Relaxed point defects in Ti5Nb3B8C4 (R-3m)

Each is one defect in a periodic cell, named by the atoms that it adds and removes. Nearby atoms may have rearranged, and its site needn't be the most stable one. Unless it was free, the lattice is the bulk crystal's, which may come from another functional.

One interstitial H atom (B24C12HNb9Ti15), relaxed in r2SCAN with the lattice free:
61
Lattice="-4.6219 -2.668 0.0001 0 1.7794 -23.2487 0 -7.1154 23.2489" pbc="T T T"
Ti -4.62 -0.888 -23.244
Ti -1.539 -0.886 -16.797
C -3.08 -1.777 -15.596
Nb -0.001 0.005 -14.315
C -1.539 -0.887 -12.972
Nb -3.08 -1.771 -11.632
C -1.536 -2.664 -10.316
C -0.003 0.004 -10.316
Nb -3.08 -3.555 -9.032
Nb -1.539 -0.888 -8.986
C -3.08 -1.774 -7.695
C -0.002 -1.779 -7.695
Ti -1.515 -2.653 -6.463
Ti -0.023 0.015 -6.463
H -3.08 -3.556 -6.146
B -4.621 -6.225 -4.802
B -3.08 -3.557 -4.786
B -1.54 -0.889 -4.802
B -1.519 -4.459 -4.737
B -3.08 -1.755 -4.737
B -0.02 -1.791 -4.737
Ti -3.08 -5.34 -3.193
Ti -1.536 -2.666 -3.192
Ti -0.002 0.002 -3.193
B -4.621 -6.224 -1.594
B -4.621 -4.447 -1.585
B -1.539 -4.447 -1.585
B -3.08 -3.556 -1.597
B -3.08 -1.778 -1.585
B -1.539 -0.888 -1.595
Ti -3.08 -5.334 0.004
Ti -1.54 -2.667 0.004
B -3.08 -7.114 1.605
B -4.621 -6.223 1.598
B -1.539 -6.223 1.598
B -4.621 -4.445 1.605
B -1.54 -4.445 1.605
B -3.08 -3.555 1.598
Ti -4.621 -8.001 3.201
Ti -3.08 -5.334 3.202
Ti -1.539 -2.665 3.201
B -3.08 -7.112 4.805
B -4.621 -6.222 4.769
B -1.54 -6.222 4.769
B -4.621 -4.444 4.805
B -1.54 -4.444 4.805
B -3.08 -3.554 4.769
Ti -4.621 -8.001 6.452
Ti -3.08 -5.334 6.455
C -4.62 -6.223 7.654
C -1.541 -6.223 7.654
Nb -3.08 -7.115 8.936
Nb -1.537 -4.443 8.934
C -4.621 -8.002 10.277
C -3.08 -5.335 10.281
Nb -1.531 -6.228 11.616
Nb -0.008 -3.56 11.616
C -3.08 -7.118 12.933
Nb -4.621 -8.003 14.263
C -1.536 -6.226 15.553
Ti -3.08 -7.143 16.786
